Relaxed point defects in TeSnBi2O8 (P-1)

Each is one defect in a periodic cell, named by the atoms that it adds and removes. Nearby atoms may have rearranged, and its site needn't be the most stable one. Unless it was free, the lattice is the bulk crystal's, which may come from another functional.

One interstitial Bi atom (Bi11O40Sn5Te5, charge +4, atomic moments summing to 0.9 μB), loosely relaxed in r2SCAN:
61
Lattice="8.3224 -4.598 -0.0749 -5.9515 -5.166 5.4318 -1.5446 -8.6245 -5.2195" pbc="T T T"
O 0.288 -7.944 -4.273
Bi 5.975 -11.967 -3.986
O 2.601 -9.848 -3.634
O -0.212 -10.42 -2.976
O 6.021 -10.243 -2.839
Bi -2.305 -10.214 -2.568
Sn 2.798 -13.463 -2.489
Sn 1.043 -8.925 -2.516
O 4.36 -12.218 -2.364
O 2.552 -7.602 -2.376
O -2.114 -12.25 -2.31
O 5.937 -7.88 -1.765
O 1.264 -12.516 -1.53
O -0.519 -7.953 -1.537
Bi 2.556 -5.7 -1.441
Bi -0.243 -14.763 -1.302
Bi 4.433 -10.389 -1.194
O -4.676 -9.928 -0.785
O 1.742 -9.885 -0.808
O 6.345 -5.292 -0.846
O -0.184 -5.195 -0.831
O -3.029 -14.421 -0.746
O 3.992 -6.786 -0.249
O 2.207 -2.211 -0.248
O -0.627 -11.414 -0.115
Te 5.86 -6.995 -0.111
O 1.22 -15.809 0.022
O -2.421 -6.935 0.042
Te 1.271 -11.503 0.135
O 1.408 -6.962 0.148
Te -0.503 -6.858 0.068
O 3.192 -11.766 0.224
Te -5.206 -11.5 0.192
O -1.463 -16.156 0.276
Bi -2.057 -9.969 0.329
O -3.308 -11.82 0.394
O -0.543 -2.346 0.489
O 5.547 -8.641 0.821
O 3.694 -3.881 0.946
O 0.886 -13.16 1.015
O -0.597 -8.539 1.087
Bi 1.239 -3.723 1.228
Bi 2.808 -8.128 1.401
Bi -1.883 -13.108 1.512
O 5.642 -6.068 1.602
O 1.313 -10.497 1.784
O -5.152 -10.425 1.845
Bi -3.864 -8.01 1.797
O -0.542 -5.949 1.76
O -1.691 -10.764 2.323
O 2.874 -6.168 2.37
O -3.739 -6.075 2.543
Sn 1.55 -14.064 2.739
Sn -2.11 -4.893 2.709
Sn -0.141 -9.475 2.913
O 1.339 -8.148 3.091
O -5.434 -8.014 3.234
O -1.778 -8.48 3.747
O -3.678 -3.89 3.774
Bi -5.199 -6.04 4.234
Te -1.83 -7.45 5.379

One interstitial Bi atom (Bi11O40Sn5Te5, charge +2, atomic moments summing to 0.9 μB), loosely relaxed in r2SCAN:
61
Lattice="8.3224 -4.598 -0.0749 -5.9515 -5.166 5.4318 -1.5446 -8.6245 -5.2195" pbc="T T T"
Bi 6.119 -12.334 -4.152
O 4.442 -14.547 -3.607
O 2.308 -10.129 -3.642
O 6.419 -10.474 -3.088
O -0.474 -10.171 -2.921
Bi 4.346 -10.029 -2.676
Sn 2.88 -13.43 -2.641
Sn 1.015 -8.861 -2.574
O 4.427 -12.161 -2.537
O 2.548 -7.579 -2.448
O -2.008 -12.15 -2.185
O 6.051 -7.919 -1.703
O 1.298 -12.445 -1.592
O -0.509 -7.94 -1.551
Bi -2.052 -10.124 -1.375
Bi 2.64 -5.777 -1.251
Bi -0.246 -14.637 -1.109
O 6.335 -5.196 -0.959
O 3.498 -14.407 -0.94
O 1.823 -9.866 -0.877
O -0.044 -5.274 -0.876
O -2.972 -14.437 -0.68
O 2.204 -2.182 -0.293
O 1.235 -15.973 -0.217
O -0.56 -11.142 -0.058
O 4.121 -6.932 -0.113
Te 6.041 -6.87 -0.061
O -2.421 -6.797 -0.087
Te 1.327 -11.469 0.063
Te -5.183 -11.436 0.084
Te -0.521 -6.885 0.082
O -0.37 -2.34 0.094
O -3.278 -11.503 0.181
Bi 4.339 -9.915 0.153
O 1.403 -7.131 0.188
O 3.211 -11.843 0.254
O -1.482 -16.153 0.441
O 3.764 -4.039 0.74
O 0.849 -13.099 1
O -0.897 -8.535 0.995
O -2.354 -3.941 0.993
O -5.585 -13.045 1.078
Bi -1.787 -12.487 1.331
Bi 1.022 -3.508 1.349
Bi -3.57 -8.385 1.507
O -5.129 -10.377 1.705
O 1.372 -10.438 1.744
Bi 2.685 -7.944 1.726
O -0.458 -5.87 1.736
O -3.449 -6.227 2.349
O 2.773 -5.978 2.41
O -1.735 -10.777 2.537
Sn -0.239 -9.456 2.705
Sn -6.669 -9.486 2.813
Sn -1.946 -4.862 2.82
O -5.185 -8.152 3.01
O 1.053 -7.969 3.102
O -1.812 -8.418 3.626
O -3.57 -3.864 3.671
Bi -5.148 -6.245 3.934
Te -1.869 -7.528 5.293

One interstitial Te atom (Bi10O40Sn5Te6, charge +6), loosely relaxed in r2SCAN:
61
Lattice="8.3224 -4.598 -0.0749 -5.9515 -5.166 5.4318 -1.5446 -8.6245 -5.2195" pbc="T T T"
Bi 5.7 -12.533 -4.287
O 0.245 -7.771 -4.193
O 4.468 -14.538 -3.595
O 2.799 -9.962 -3.563
O 6.685 -10.513 -2.932
O -0.494 -10.208 -2.875
Sn 2.865 -13.437 -2.62
Te 0.156 -6.639 -2.618
O 4.479 -12.209 -2.464
Sn 1.242 -9.371 -2.523
O 1.944 -7.371 -2.382
O -2.179 -12.095 -2.305
O 1.379 -12.25 -1.707
O 5.846 -7.894 -1.728
O -0.431 -8.032 -1.465
Bi -0.227 -14.821 -1.321
Bi 4.551 -10.423 -1.283
Bi -2.105 -10.221 -1.274
O 0.061 -5.473 -1.062
Bi 2.935 -5.295 -0.996
O 3.552 -14.349 -0.912
O 6.297 -5.262 -0.86
O -2.946 -14.352 -0.715
O 1.783 -9.781 -0.656
O 1.225 -15.969 -0.18
Te -5.234 -11.41 -0.122
O 4.079 -6.848 -0.127
O -0.606 -11.326 -0.022
Te 5.977 -6.988 0.013
O -2.279 -6.798 0.019
O -0.445 -2.595 0.035
O 2.3 -2.024 -0.031
Te -3.298 -16.016 0.121
Te 1.345 -11.505 0.081
O 3.297 -11.682 0.173
O -3.363 -11.608 0.196
O -1.4 -16.161 0.253
Te -0.41 -6.996 0.329
O 1.454 -7.024 0.302
O 0.918 -13.226 0.818
O 3.885 -3.957 0.78
O -2.698 -4.053 0.929
O -0.869 -8.653 1.051
Bi -1.877 -12.585 1.433
Bi 0.969 -3.532 1.426
Bi -3.53 -8.19 1.501
Bi 2.903 -8.174 1.46
O -5.209 -10.39 1.684
O -0.429 -5.822 1.787
O 1.318 -10.732 1.852
O 3.002 -6.219 2.404
O -3.458 -6.315 2.526
O -1.802 -10.795 2.605
Sn 1.456 -13.679 2.684
Sn -2.05 -4.889 2.716
Sn -0.182 -9.567 2.758
O 1.212 -8.143 2.943
O -5.146 -8.197 3.09
O -3.669 -3.949 3.632
O -1.792 -8.468 3.729
Bi -5.069 -6.251 4.011

One interstitial Te atom (Bi10O40Sn5Te6, charge +4), loosely relaxed in r2SCAN:
61
Lattice="8.3224 -4.598 -0.0749 -5.9515 -5.166 5.4318 -1.5446 -8.6245 -5.2195" pbc="T T T"
Bi 6.039 -11.961 -3.977
O 2.634 -9.804 -3.704
O -0.193 -10.45 -2.992
Te -2.151 -10.306 -2.901
O 6.059 -10.184 -2.906
Sn 1.074 -8.881 -2.58
Sn 2.93 -13.484 -2.473
O 4.421 -12.169 -2.395
O 2.603 -7.58 -2.416
O -2.189 -12.061 -2.309
O 5.979 -7.826 -1.841
O 1.344 -12.459 -1.647
O -0.478 -7.9 -1.589
Bi 2.551 -5.639 -1.6
Bi -0.185 -14.779 -1.299
Bi 4.474 -10.313 -1.275
O 1.75 -9.838 -0.878
O 6.38 -5.258 -0.915
O -0.14 -5.142 -0.9
O -2.941 -14.382 -0.843
O -4.66 -9.887 -0.756
O 4.003 -6.676 -0.306
O 2.281 -2.223 -0.264
O -0.565 -11.434 -0.182
Te 5.844 -6.942 -0.2
O 1.284 -15.824 -0.022
O -2.383 -6.817 -0.005
Te -0.468 -6.782 0.023
O 3.237 -11.69 0.14
Te 1.321 -11.468 0.064
Bi -1.986 -9.908 0.079
O 1.445 -6.869 0.096
O -1.394 -16.132 0.244
Te -5.143 -11.505 0.158
O -3.26 -11.781 0.35
O -0.51 -2.327 0.469
O 5.56 -8.588 0.739
O 0.99 -13.146 0.922
O 3.822 -3.846 0.929
O -0.595 -8.455 1.03
O -5.608 -13.143 1.09
Bi 2.813 -8.066 1.316
Bi 1.627 -3.814 1.287
Bi -1.82 -13.002 1.458
O 5.767 -6.088 1.587
O 1.344 -10.459 1.705
Bi -3.805 -7.993 1.676
O -0.481 -5.829 1.702
O -5.117 -10.477 1.84
O -1.679 -10.696 2.194
O 2.934 -6.101 2.308
O -3.665 -6.076 2.49
Sn -2.076 -4.849 2.626
Sn 1.609 -14.028 2.68
Sn -0.123 -9.448 2.815
O 1.368 -8.114 3.016
O -5.366 -7.984 3.144
O -1.721 -8.46 3.712
O -3.634 -3.876 3.723
Bi -5.095 -6.025 4.154
Te -1.745 -7.39 5.309

One interstitial Te atom (Bi10O40Sn5Te6, charge +5, atomic moments summing to 0.9 μB), loosely relaxed in r2SCAN:
61
Lattice="8.3224 -4.598 -0.0749 -5.9515 -5.166 5.4318 -1.5446 -8.6245 -5.2195" pbc="T T T"
Bi 6.046 -11.95 -3.957
O 2.635 -9.807 -3.698
O -0.214 -10.426 -2.986
Te -2.156 -10.313 -2.917
O 6.068 -10.185 -2.892
Sn 1.081 -8.873 -2.569
Sn 2.923 -13.475 -2.468
O 4.432 -12.171 -2.397
O 2.608 -7.572 -2.416
O -2.189 -12.057 -2.311
O 5.978 -7.823 -1.852
O 1.338 -12.439 -1.657
O -0.48 -7.892 -1.598
Bi 2.547 -5.636 -1.588
Bi -0.198 -14.782 -1.307
Bi 4.47 -10.306 -1.264
O 1.754 -9.833 -0.869
O 6.388 -5.257 -0.906
O -0.136 -5.133 -0.901
O -2.94 -14.379 -0.831
O -4.653 -9.889 -0.761
O 4.01 -6.667 -0.292
O -0.566 -11.436 -0.182
Te 5.848 -6.946 -0.207
O 2.282 -2.222 -0.249
O 1.268 -15.835 -0.014
O -2.388 -6.83 -0.02
Te -0.472 -6.776 0.009
O 3.242 -11.703 0.131
Te 1.327 -11.466 0.066
Bi -1.986 -9.933 0.085
O 1.439 -6.873 0.097
O -1.385 -16.142 0.246
Te -5.15 -11.502 0.156
O -3.258 -11.78 0.34
O -0.506 -2.331 0.465
O 5.566 -8.587 0.738
O 0.989 -13.15 0.909
O 3.825 -3.852 0.93
O -0.623 -8.468 1.013
O -5.617 -13.136 1.1
Bi 2.811 -8.066 1.317
Bi 1.634 -3.816 1.292
Bi -1.813 -13.012 1.471
O 5.786 -6.088 1.606
O 1.343 -10.464 1.71
Bi -3.79 -7.991 1.669
O -0.492 -5.844 1.704
O -5.111 -10.467 1.829
O -1.684 -10.694 2.184
O 2.935 -6.099 2.313
O -3.664 -6.076 2.481
Sn -2.079 -4.851 2.632
Sn 1.615 -14.02 2.675
Sn -0.126 -9.455 2.819
O 1.35 -8.108 3
O -5.35 -7.988 3.133
O -1.725 -8.458 3.711
O -3.636 -3.877 3.726
Bi -5.098 -6.034 4.144
Te -1.744 -7.394 5.313

One interstitial Te atom (Bi10O40Sn5Te6, charge +3, atomic moments summing to 0.8 μB), loosely relaxed in r2SCAN:
61
Lattice="8.3224 -4.598 -0.0749 -5.9515 -5.166 5.4318 -1.5446 -8.6245 -5.2195" pbc="T T T"
Bi 6.035 -11.948 -4.028
O 2.63 -9.811 -3.704
O -0.15 -10.47 -2.962
Te -2.105 -10.206 -2.854
O 6.06 -10.186 -2.895
Sn 1.097 -8.881 -2.596
Sn 2.908 -13.477 -2.505
O -2.116 -12.072 -2.456
O 4.418 -12.18 -2.414
O 2.611 -7.575 -2.411
O 5.982 -7.828 -1.83
O 1.332 -12.479 -1.615
O -0.461 -7.902 -1.607
Bi 2.613 -5.646 -1.559
Bi -0.209 -14.765 -1.322
Bi 4.475 -10.332 -1.275
O -2.967 -14.38 -0.854
O 1.756 -9.84 -0.872
O -0.138 -5.163 -0.886
O 6.369 -5.249 -0.895
O -4.671 -9.856 -0.754
O 4.035 -6.703 -0.269
O 2.255 -2.205 -0.274
Te 5.892 -6.958 -0.169
O -0.582 -11.405 -0.118
O 1.291 -15.781 -0.048
Bi -2.088 -9.878 0.009
O -2.374 -6.851 -0.02
Te -0.453 -6.817 0.026
Te 1.318 -11.467 0.071
O 1.458 -6.896 0.103
O -1.421 -16.115 0.219
O 3.238 -11.697 0.161
Te -5.142 -11.486 0.151
O -3.253 -11.789 0.32
O -0.488 -2.39 0.385
O 5.564 -8.622 0.731
O 3.782 -3.844 0.914
O 0.969 -13.134 0.955
O -0.575 -8.49 1.005
O -5.612 -13.125 1.079
Bi 1.498 -3.797 1.231
Bi 2.831 -8.078 1.336
Bi -1.74 -12.922 1.497
O 5.774 -6.133 1.628
O 1.358 -10.464 1.726
Bi -3.78 -7.974 1.716
O -0.486 -5.865 1.705
O -5.111 -10.469 1.838
O -1.659 -10.761 2.288
O 2.922 -6.109 2.306
O -3.675 -6.042 2.503
Sn -2.068 -4.817 2.634
Sn 1.613 -14.042 2.695
Sn -0.135 -9.457 2.807
O 1.354 -8.116 3.023
O -5.383 -7.983 3.15
O -1.738 -8.454 3.703
O -3.627 -3.832 3.705
Bi -5.15 -6.042 4.157
Te -1.77 -7.382 5.312

One interstitial Sn atom (Bi10O40Sn6Te5, charge +4), loosely relaxed in r2SCAN:
61
Lattice="8.3224 -4.598 -0.0749 -5.9515 -5.166 5.4318 -1.5446 -8.6245 -5.2195" pbc="T T T"
Bi 5.768 -12.411 -4.244
O 4.477 -14.531 -3.593
O 2.745 -10.01 -3.573
O 6.518 -10.461 -2.886
O -0.45 -10.233 -2.878
Sn 2.877 -13.454 -2.623
Sn 0.188 -6.629 -2.605
O 4.459 -12.192 -2.474
Sn 1.241 -9.298 -2.498
O 2.134 -7.435 -2.421
O -2.163 -12.112 -2.297
O 1.363 -12.313 -1.695
O 5.882 -7.839 -1.723
O -0.382 -8.107 -1.397
Bi -0.225 -14.807 -1.333
Bi 4.632 -10.393 -1.328
Bi -2.058 -10.216 -1.267
Bi 2.907 -5.35 -1.014
O 3.565 -14.384 -0.949
O -0.034 -5.438 -0.934
O 6.325 -5.238 -0.863
O -3.006 -14.361 -0.701
O 1.825 -9.812 -0.672
O 1.209 -15.949 -0.178
Te -5.229 -11.421 -0.081
O 4.1 -6.837 -0.107
O 2.271 -2.107 -0.085
O -0.587 -11.292 -0.018
Te 6.005 -6.955 0.014
O -2.314 -6.843 0.013
Te 1.343 -11.511 0.074
O -0.418 -2.533 0.079
O -1.418 -16.149 0.236
O 3.283 -11.717 0.161
O -3.331 -11.582 0.198
Te -0.418 -6.989 0.288
O 1.465 -7.036 0.303
O 0.884 -13.21 0.817
O 3.868 -3.985 0.776
O -2.651 -4.043 0.909
O -5.626 -12.961 1.13
O -0.882 -8.62 1.094
Bi 0.976 -3.549 1.417
Bi -1.979 -12.621 1.506
Bi -3.582 -8.204 1.491
Bi 2.901 -8.182 1.461
O -5.246 -10.308 1.611
O 1.336 -10.692 1.834
O -0.452 -5.873 1.814
O 2.985 -6.214 2.386
O -3.486 -6.303 2.512
O -1.789 -10.8 2.617
Sn 1.435 -13.745 2.655
Sn -2.058 -4.89 2.714
Sn -0.178 -9.563 2.756
O 1.235 -8.151 2.958
O -5.202 -8.183 3.086
O -3.659 -3.894 3.602
O -1.791 -8.483 3.736
Bi -5.091 -6.248 4.019
Te -1.78 -7.416 5.342

One interstitial Sn atom (Bi10O40Sn6Te5, charge +2), loosely relaxed in r2SCAN:
61
Lattice="8.3224 -4.598 -0.0749 -5.9515 -5.166 5.4318 -1.5446 -8.6245 -5.2195" pbc="T T T"
Bi 5.948 -12.14 -3.98
O 4.467 -14.526 -3.612
O 2.595 -10.023 -3.613
O 6.029 -10.209 -2.976
O -0.592 -10.068 -2.82
Sn 1.064 -8.914 -2.656
Sn 7.515 -8.894 -2.633
Sn 2.979 -13.52 -2.545
O 2.65 -7.717 -2.505
O 4.473 -12.194 -2.302
O -2.341 -12.01 -2.136
O 5.955 -7.924 -1.69
O 1.398 -12.529 -1.628
O -0.509 -7.876 -1.613
Bi -0.207 -14.874 -1.425
Bi 4.439 -10.228 -1.402
Bi -2.043 -10.066 -1.089
O 6.424 -5.282 -0.987
O 1.699 -9.869 -0.931
O -0.094 -5.271 -0.854
O -4.758 -9.897 -0.772
O -3.018 -14.363 -0.741
O 1.201 -15.952 -0.172
O -0.57 -11.459 -0.247
O 4.039 -6.768 -0.216
Bi 2.494 -5.204 -0.086
O 2.283 -2.334 -0.139
Te -5.252 -11.554 0.048
Te 1.344 -11.493 0.015
Te -0.517 -6.908 0.049
Te 5.944 -6.896 -0.039
O -2.419 -6.676 -0.029
O 3.248 -11.632 0.14
O -1.367 -16.102 0.218
O 1.383 -7.176 0.192
O -0.451 -2.536 0.16
O -3.321 -11.549 0.526
O 4.17 -3.97 0.835
O 5.575 -8.556 0.869
O -5.578 -13.201 0.983
O 0.915 -13.102 1.009
O -0.927 -8.565 0.956
Bi -1.514 -12.975 1.301
Bi 2.891 -8.314 1.348
Bi -3.625 -8.015 1.469
O 1.356 -10.441 1.63
O -5.394 -10.609 1.749
O -0.493 -5.888 1.74
Bi 0.821 -3.399 1.679
O 2.996 -6.215 2.214
O -1.431 -11.025 2.258
O -3.576 -6.217 2.528
Sn -3.458 -10.919 2.614
Sn -0.196 -9.514 2.71
Sn -2.09 -4.877 2.677
O 1.292 -8.166 2.891
O -5.271 -8.133 3.014
O -3.652 -3.866 3.626
O -1.714 -8.439 3.683
Bi -5.158 -6.318 4.17
Te -1.735 -7.434 5.342

One interstitial Sn atom (Bi10O40Sn6Te5, charge +3, atomic moments summing to 0.9 μB), loosely relaxed in r2SCAN:
61
Lattice="8.3224 -4.598 -0.0749 -5.9515 -5.166 5.4318 -1.5446 -8.6245 -5.2195" pbc="T T T"
Bi 5.772 -12.391 -4.215
O 4.485 -14.535 -3.584
O 2.727 -10.02 -3.564
O 6.494 -10.481 -2.864
O -0.427 -10.311 -2.898
Sn 2.864 -13.466 -2.627
Sn 0.171 -6.612 -2.589
O 4.419 -12.183 -2.49
Sn 1.213 -9.272 -2.528
O 2.153 -7.399 -2.413
O -2.147 -12.115 -2.303
O 5.879 -7.829 -1.708
O 1.331 -12.401 -1.65
O -0.366 -8.189 -1.52
Bi -0.212 -14.802 -1.318
Bi 4.587 -10.398 -1.324
Bi -2.032 -10.21 -1.295
O 0.114 -5.2 -1.132
O 3.578 -14.382 -0.96
Bi 2.867 -5.439 -1.043
O 6.327 -5.23 -0.849
O -3.024 -14.349 -0.654
O 1.805 -9.85 -0.714
O 1.223 -15.968 -0.173
Te -5.208 -11.41 -0.068
O 4.114 -6.851 -0.073
O 2.262 -2.117 -0.103
O -0.603 -11.319 -0.027
Te 6.016 -6.955 0.02
O -2.442 -6.911 0.007
Te 1.328 -11.526 0.088
O -0.405 -2.512 0.067
O -1.422 -16.155 0.245
O 3.253 -11.73 0.157
O -3.308 -11.568 0.193
Te -0.449 -6.992 0.336
O 1.505 -7.02 0.288
O 3.841 -3.984 0.789
O 0.851 -13.191 0.909
O -2.593 -4.053 0.911
O -5.587 -12.964 1.139
O -0.887 -8.666 1.086
Bi 0.975 -3.581 1.376
Bi -1.947 -12.629 1.484
Bi -3.602 -8.195 1.501
Bi 2.884 -8.199 1.453
O -5.248 -10.312 1.585
O 1.325 -10.625 1.804
O -0.438 -5.917 1.938
O 2.988 -6.24 2.403
O -3.476 -6.274 2.519
O -1.76 -10.829 2.62
Sn 1.472 -13.755 2.738
Sn -2.042 -4.883 2.742
Sn -0.19 -9.555 2.776
O 1.23 -8.142 2.955
O -5.24 -8.037 3.005
O -3.64 -3.88 3.611
O -1.778 -8.458 3.73
Bi -5.072 -6.192 4.029
Te -1.787 -7.429 5.35

One interstitial Sn atom (Bi10O40Sn6Te5, charge +1, atomic moments summing to 0.9 μB), loosely relaxed in r2SCAN:
61
Lattice="8.3224 -4.598 -0.0749 -5.9515 -5.166 5.4318 -1.5446 -8.6245 -5.2195" pbc="T T T"
O 0.228 -8.148 -4.429
Bi 5.957 -12.139 -3.996
O 4.463 -14.549 -3.603
O 2.575 -10.051 -3.604
O 6.053 -10.221 -2.97
O -0.595 -10.12 -2.773
Sn 1.036 -8.928 -2.673
Sn 2.976 -13.508 -2.559
O 2.611 -7.706 -2.559
Sn -0.782 -4.315 -2.574
O 4.455 -12.161 -2.333
O -2.378 -12.033 -2.103
O 5.995 -7.925 -1.688
O 1.39 -12.508 -1.639
O -0.515 -7.878 -1.608
Bi -0.211 -14.865 -1.427
Bi 4.448 -10.204 -1.423
Bi -2.089 -10.063 -1.075
O 6.459 -5.265 -0.963
O 1.714 -9.853 -0.947
O -4.741 -9.845 -0.795
O -0.093 -5.27 -0.833
O -3.101 -14.338 -0.719
O -0.55 -11.405 -0.211
O 4.054 -6.765 -0.202
O 1.173 -15.906 -0.142
Bi 2.476 -5.225 -0.102
O 2.276 -2.376 -0.142
Te -5.268 -11.6 -0.012
Te 1.357 -11.468 0.004
Te 5.958 -6.892 -0.045
O -2.422 -6.686 -0.045
O 3.259 -11.599 0.126
Te -0.518 -6.919 0.057
O -1.379 -16.073 0.216
O 1.371 -7.183 0.22
O -0.439 -2.533 0.173
O -3.092 -11.428 0.581
O 5.598 -8.575 0.83
O 4.159 -3.984 0.812
O 0.948 -13.082 0.993
O -0.943 -8.576 0.97
Bi -1.509 -12.902 1.283
Bi 2.952 -8.312 1.398
Bi -3.64 -8.044 1.428
O 1.38 -10.423 1.629
Bi 0.792 -3.42 1.707
O -5.361 -10.624 1.776
O -0.518 -5.898 1.753
O 2.992 -6.203 2.228
O -1.364 -11.058 2.408
O -3.561 -6.279 2.511
Sn -3.434 -10.901 2.613
Sn -0.168 -9.502 2.722
Sn -2.134 -4.887 2.666
O 1.315 -8.163 2.91
O -5.261 -8.146 3.001
O -3.843 -3.921 3.43
O -1.684 -8.413 3.678
Bi -5.136 -6.33 4.171
Te -1.747 -7.43 5.342

O in place of one Bi atom (Bi9O41Sn5Te5, charge +1), loosely relaxed in r2SCAN:
60
Lattice="8.3224 -4.598 -0.0749 -5.9515 -5.166 5.4318 -1.5446 -8.6245 -5.2195" pbc="T T T"
O 4.605 -11.437 -4.815
O 4.417 -14.59 -3.559
O 5.206 -11.611 -3.583
O 2.607 -9.97 -3.602
O 5.74 -9.966 -2.942
O -0.367 -10.343 -2.847
Sn 2.889 -13.584 -2.614
Sn 1.035 -8.905 -2.64
O 4.323 -11.914 -2.498
O 2.567 -7.604 -2.377
O -2.131 -12.188 -2.258
O 5.971 -7.987 -1.712
O 1.353 -12.573 -1.573
O -0.477 -7.992 -1.549
Bi -1.998 -10.192 -1.359
Bi 2.63 -5.713 -1.373
Bi -0.036 -14.826 -1.137
Bi 4.513 -9.931 -1.022
O 6.4 -5.387 -1.037
O 1.758 -9.857 -0.899
O -0.169 -5.319 -0.946
O -4.745 -9.785 -0.774
O -2.856 -14.574 -0.711
O 2.174 -2.239 -0.181
O -0.56 -11.299 -0.074
O -2.441 -6.792 -0.12
O 4.072 -6.815 -0.131
O 1.327 -15.896 0.047
Te 1.345 -11.474 0.038
Te 5.984 -6.922 -0.004
Te 4.034 -2.34 0.018
O 3.273 -11.637 0.134
Te -5.125 -11.504 0.144
Te -0.521 -6.931 0.051
O -3.211 -11.583 0.228
O 1.397 -7.051 0.206
O -0.438 -2.521 0.172
O 5.623 -8.632 0.845
O 3.713 -3.994 0.94
O -5.363 -13.206 0.976
O 0.951 -13.116 0.982
O -0.932 -8.524 1.044
Bi -1.803 -12.707 1.434
Bi 0.983 -3.647 1.401
Bi 2.757 -8.184 1.469
Bi -3.66 -8.14 1.488
O 1.354 -10.435 1.69
O -0.534 -5.87 1.668
O -5.111 -10.507 1.83
O 2.905 -6.253 2.425
O -1.708 -10.842 2.509
O -3.54 -6.253 2.543
Sn -6.691 -9.521 2.748
Sn -0.226 -9.503 2.727
Sn -2.053 -4.927 2.764
O -5.309 -8.089 3.019
O 1.229 -8.138 3.062
O -3.584 -3.815 3.664
O -1.692 -8.537 3.868
Bi -5.24 -6.218 4.126

O in place of one Bi atom (Bi9O41Sn5Te5, charge -1), loosely relaxed in r2SCAN:
60
Lattice="8.3224 -4.598 -0.0749 -5.9515 -5.166 5.4318 -1.5446 -8.6245 -5.2195" pbc="T T T"
O 4.863 -12.204 -3.993
O 2.529 -9.974 -3.579
O 4.363 -14.709 -3.474
O 6.063 -10.141 -2.96
O -0.39 -10.31 -2.837
Sn 2.878 -13.548 -2.594
O 4.341 -12.06 -2.6
Sn 1.042 -8.894 -2.616
O 2.565 -7.573 -2.381
O -2.123 -12.178 -2.239
O 1.316 -12.524 -1.591
O 5.984 -7.924 -1.626
O -0.452 -7.964 -1.53
Bi -2.023 -10.175 -1.361
Bi 4.698 -10.042 -1.404
Bi 2.63 -5.691 -1.36
Bi -0.052 -14.877 -1.102
O 6.376 -5.321 -0.953
O 1.699 -9.814 -0.85
O -0.085 -5.285 -0.87
O -4.754 -9.787 -0.752
O -2.902 -14.538 -0.719
O 2.176 -2.228 -0.172
O -0.581 -11.281 -0.061
O -2.408 -6.778 -0.102
O 4.053 -6.779 -0.096
O 1.343 -15.938 0.016
Te 1.342 -11.454 0.045
Te 5.974 -6.921 0.024
Te 4.06 -2.34 0.006
O 3.253 -11.644 0.109
Te -0.492 -6.917 0.073
O -3.197 -11.568 0.243
Te -5.12 -11.488 0.168
O 1.427 -7.047 0.23
O -0.429 -2.475 0.214
O -1.457 -16.274 0.615
O -2.704 -4.036 0.937
O 3.704 -4.007 0.904
O -5.355 -13.184 1.005
O 0.945 -13.081 0.988
O -0.896 -8.52 1.052
Bi -1.781 -12.695 1.433
Bi 2.832 -8.183 1.441
Bi 0.999 -3.62 1.422
Bi -3.693 -8.094 1.48
O 1.349 -10.441 1.721
O -0.524 -5.882 1.709
O -5.084 -10.47 1.833
O -1.681 -10.852 2.526
O 2.917 -6.255 2.451
O -3.569 -6.229 2.556
Sn -2.062 -4.907 2.746
Sn -6.7 -9.508 2.784
Sn -0.222 -9.488 2.764
O -5.318 -8.073 3.043
O 1.252 -8.145 3.058
O -3.566 -3.823 3.698
O -1.767 -8.518 3.801
Bi -5.245 -6.2 4.16

O in place of one Bi atom (Bi9O41Sn5Te5, charge -3), loosely relaxed in r2SCAN:
60
Lattice="8.3224 -4.598 -0.0749 -5.9515 -5.166 5.4318 -1.5446 -8.6245 -5.2195" pbc="T T T"
O 2.623 -10.023 -3.58
O 5.967 -10.029 -3.159
O 5.652 -12.74 -2.983
O -0.396 -10.211 -2.89
Sn 2.835 -13.544 -2.628
Sn 1.127 -8.899 -2.647
O 2.601 -7.543 -2.45
O 4.44 -12.288 -2.328
O -2.158 -12.066 -2.278
O 1.384 -12.346 -1.681
O 6.007 -7.921 -1.668
Bi 4.615 -10.182 -1.582
Bi -2.083 -9.849 -1.546
O -0.341 -7.986 -1.489
Bi 2.638 -5.669 -1.406
O 6.369 -5.333 -0.964
Bi -0.207 -15.03 -0.902
O 1.772 -9.752 -0.862
O -0.109 -5.286 -0.94
O -3.003 -14.442 -0.76
O 3.463 -14.39 -0.823
O -2.378 -6.766 -0.16
O 4.046 -6.798 -0.185
O -0.538 -11.211 -0.116
Te 4.174 -2.346 -0.056
O 2.244 -2.213 -0.145
O 1.32 -16.096 0.021
Te 1.35 -11.398 0.022
Te 5.97 -6.945 -0.017
Te -5.138 -11.491 0.149
Te -0.473 -6.878 0.067
O -1.491 -16.388 0.244
O 3.254 -11.576 0.157
O -3.234 -11.497 0.217
O 1.445 -6.968 0.228
O -0.424 -2.481 0.225
O 5.606 -8.656 0.81
O 3.751 -4.02 0.837
O 1.007 -13.062 0.921
O -5.292 -13.21 0.976
O -0.889 -8.455 1.069
Bi -1.761 -12.606 1.291
Bi -3.681 -8.061 1.468
Bi 2.869 -8.093 1.462
Bi 1.03 -3.587 1.515
O 1.337 -10.415 1.713
O 5.756 -6.205 1.722
O -0.519 -5.811 1.677
O -5.135 -10.489 1.828
O -1.669 -10.83 2.48
O -3.552 -6.215 2.541
O 2.861 -6.214 2.48
Sn 1.587 -14.086 2.67
Sn -2.066 -4.837 2.715
Sn -0.224 -9.466 2.773
O -5.302 -8.083 3.044
O 1.238 -8.118 3.001
O -1.86 -8.512 3.698
O -3.603 -3.815 3.663
Bi -5.18 -6.22 4.195
